Relaxed surfaces of TeZnO4 (P21/c)

Miller indices refer to the conventional cell with roughly a = 5.6 Å, b = 4.7 Å, c = 5.6 Å, beta = 112.6°. A slab's termination, or an adsorbate's site, needn't be the most stable one. Unless it was free, the lattice is the bulk crystal's, which may come from another functional.

A (11-1) slab (32 O, 8 Te and 8 Zn atoms), relaxed in r2SCAN:
48
Lattice="6.1597 0 0 3.0123 6.6337 0 0 0 26.9045" pbc="T T F"
O 5.853 6.391 7.047
O 0.076 0.061 7.234
Zn 7.512 6.613 8.055
O 4.402 2.167 8.152
O 7.757 4.474 8.243
O 1.55 2.005 8.309
Te 4.558 6.604 8.341
Te 2.979 3.282 8.608
Zn 6.078 3.311 8.646
O 4.414 4.595 8.613
O 2.945 0.027 9.622
O 0.082 0.132 9.782
O 2.954 3.146 10.493
O 6.24 3.345 10.641
Zn 3.087 0.006 11.635
O 7.747 5.267 11.635
Te 0.008 0.006 11.69
O 4.735 1.207 11.762
O 4.45 5.438 11.805
O 1.436 1.361 11.946
Zn 4.594 3.338 11.931
Te 7.647 3.318 11.886
O 2.932 3.313 13.048
O 6.229 3.478 13.194
O 9.103 6.5 13.71
O 3.228 0.031 13.857
Zn 1.566 0.006 14.974
Te 4.672 0.026 15.019
O 4.724 1.983 14.958
O 1.424 2.137 15.143
O 4.722 4.54 15.099
Te 6.152 3.338 15.215
Zn 3.073 3.338 15.27
O 7.585 4.71 15.27
O 9.092 6.633 16.263
O 3.206 0.198 16.411
O 6.078 3.212 17.123
O 3.215 3.317 17.282
Zn 0.082 0.033 18.259
Te 3.181 0.062 18.297
O 4.758 5.383 18.291
O 4.609 1.339 18.595
Te 4.614 3.374 18.564
O 7.574 5.504 18.662
O 1.758 1.177 18.752
Zn 1.66 3.364 18.85
O 6.084 3.283 19.67
O 3.319 3.586 19.857

A (10-1) slab (24 O, 6 Te and 6 Zn atoms), relaxed in r2SCAN:
36
Lattice="4.7099 0 0 0 6.1597 0 0 0 27.6648" pbc="T T F"
O 1.812 6.025 6.974
O 1.421 3.273 7.077
Zn 2.062 1.593 7.885
Te 2.292 4.592 8.041
O 3.391 3.22 8.705
O 3.461 6.057 8.829
O 0.84 1.405 9.48
O 1.097 4.725 9.543
Zn 4.672 3.067 10.319
Te 4.664 6.151 10.336
O 3.622 1.433 11.173
O 3.85 4.71 11.2
O 1.255 0.075 11.828
O 1.492 2.933 11.796
Te 2.318 1.506 12.665
Zn 2.32 4.585 12.665
O 3.158 0.079 13.521
O 3.376 2.936 13.514
O 0.803 4.44 14.144
O 1.021 1.582 14.151
Te 4.673 3.013 15
Zn 4.675 6.093 15
O 3.61 4.444 15.836
O 3.847 1.586 15.869
O 1.267 3.085 16.492
O 1.495 5.968 16.465
Zn 2.317 1.451 17.346
Te 2.309 4.527 17.329
O 3.452 5.954 18.122
O 3.195 3.114 18.185
O 1.106 4.621 18.836
O 1.036 1.298 18.96
Te 4.647 6.086 19.624
Zn 4.417 2.925 19.78
O 3.776 1.245 20.588
O 4.167 4.653 20.691

A (010) slab (24 O, 6 Te and 6 Zn atoms), relaxed in r2SCAN:
36
Lattice="5.5585 0 0 2.2204 5.1767 0 0 0 28.1377" pbc="T T F"
O 4.094 0.804 7.128
O 2.481 3.727 7.168
Zn 3.7 2.482 8.138
Te 5.425 0.054 8.166
O 5.696 1.752 8.908
O 3.772 4.48 9.135
O 6.543 4.438 9.53
O 2.796 1.683 9.773
Te 4.955 5.139 10.516
Zn 1.106 2.561 10.564
O 5.017 3.464 11.336
O 1.233 0.699 11.554
O 4.01 0.682 11.867
O 2.24 3.466 12.077
Zn 3.869 2.55 12.878
Te 7.747 5.142 12.892
O 5.499 1.643 13.703
O 3.713 4.41 13.912
O 6.492 4.41 14.225
O 2.719 1.643 14.434
Te 4.967 5.142 15.246
Zn 6.649 2.55 15.26
O 5.019 3.466 16.061
O 1.231 0.682 16.271
O 4.012 0.699 16.584
O 2.238 3.464 16.801
Zn 3.886 2.561 17.574
Te 7.734 5.139 17.621
O 5.575 1.683 18.365
O 3.763 4.438 18.607
O 6.551 4.48 19.003
O 2.917 1.752 19.23
Te 2.646 0.054 19.972
Zn 6.479 2.482 20
O 1.315 0.804 21.009
O 5.26 3.727 20.97

A (21-1) slab (80 O, 20 Te and 20 Zn atoms), relaxed in r2SCAN with the first 46 atoms held:
120
Lattice="7.754 0 0 -0.9358 14.5412 0 0 0 26.3141" pbc="T T F"
Te 2.627 0.768 11.177
Te 2.393 4.404 11.177
Te 2.159 8.039 11.177
Te 1.925 11.674 11.177
O 1.892 2.547 11.619
O 1.425 9.818 11.619
O 4.405 1.345 11.809
O 3.937 8.615 11.809
O 5.651 5.788 11.938
O 5.183 13.059 11.938
O 0.753 4.798 11.972
O 0.285 12.069 11.972
Zn -0.054 2.97 12.379
Zn -0.288 6.605 12.379
Zn -0.522 10.241 12.379
Zn -0.756 13.876 12.379
O 1.996 0.152 12.82
O 6.894 1.142 12.786
O 1.528 7.423 12.82
O 6.426 8.412 12.786
O 3.242 4.595 12.949
O 2.774 11.866 12.949
O 5.754 3.393 13.139
O 5.286 10.664 13.139
Te 5.254 1.537 13.581
Te 5.02 5.172 13.581
Te 4.786 8.807 13.581
Te 4.552 12.442 13.581
O 4.285 6.951 14.023
O 3.818 14.221 14.023
O 6.798 5.748 14.213
O 6.33 13.019 14.213
O 0.758 2.921 14.342
O 0.29 10.192 14.342
O 3.614 1.931 14.376
O 3.146 9.202 14.376
Zn 2.807 0.103 14.783
Zn 2.573 3.738 14.783
Zn 2.339 7.374 14.783
Zn 2.105 11.009 14.783
O 4.389 4.556 15.224
O 1.533 5.545 15.19
O 3.921 11.826 15.224
O 1.065 12.816 15.19
O 6.103 1.729 15.353
O 5.635 8.999 15.353
O 0.346 4.063 7.064
O -0.122 11.334 7.064
Zn 1.863 5.079 7.433
Zn 1.395 12.35 7.433
O 3.608 5.704 7.503
O 3.14 12.975 7.503
O 0.927 6.807 7.763
O 0.459 14.077 7.763
O 5.69 3.148 8.227
O 5.222 10.418 8.227
O 0.421 1.786 8.288
O -0.047 9.056 8.288
Zn 3.487 7.234 8.494
Zn 3.019 14.504 8.494
Te 7.483 3.533 8.736
Zn 4.731 4.763 8.677
Te 7.015 10.804 8.736
Zn 4.263 12.034 8.677
Te 7.732 0.012 8.819
Te 7.264 7.282 8.819
O 5.92 0.43 9.033
O 5.452 7.701 9.033
O 6.67 5.429 9.078
O 6.202 12.7 9.078
O 1.499 4.204 9.402
O 1.031 11.475 9.402
O 3.264 1.38 9.503
O 2.796 8.65 9.503
Zn 5.168 2.237 10.082
Zn 4.7 9.507 10.082
O 3.999 3.955 10.343
O 3.531 11.226 10.343
O 0.778 0.208 10.543
O 6.975 2.941 10.464
O 0.31 7.478 10.543
O 6.507 10.212 10.464
O 2.801 6.282 10.615
O 2.333 13.553 10.615
O 0.867 0.51 15.568
O 0.399 7.78 15.568
Te 0.084 2.281 15.979
Te -0.093 5.922 16.023
Te -0.384 9.551 15.979
Te -0.561 13.193 16.023
O 7.126 4.08 16.435
O 6.658 11.351 16.435
O 3.776 0.154 16.545
O 3.308 7.425 16.545
O 1.889 2.898 16.651
O 1.421 10.168 16.651
O 6.056 6.303 16.908
O 5.588 13.574 16.908
Zn 5.137 4.496 17.075
Zn 4.669 11.766 17.075
Zn 5.616 0.817 17.61
Zn 5.148 8.088 17.61
O 7.306 1.759 17.658
O 6.838 9.029 17.658
O 3.272 4.873 17.819
O 0.852 6.074 17.799
O 2.804 12.143 17.819
O 0.385 13.345 17.799
O 4.535 2.708 17.925
O 4.067 9.978 17.925
Te 2.638 6.712 18.087
Te 2.17 13.983 18.087
Te 2.735 2.939 18.391
Te 2.268 10.21 18.391
O 2.265 1.089 18.726
O 1.797 8.36 18.726
O 4.154 7.068 19.07
O 3.686 14.338 19.07
O 1.945 3.578 19.843
O 1.477 10.849 19.843
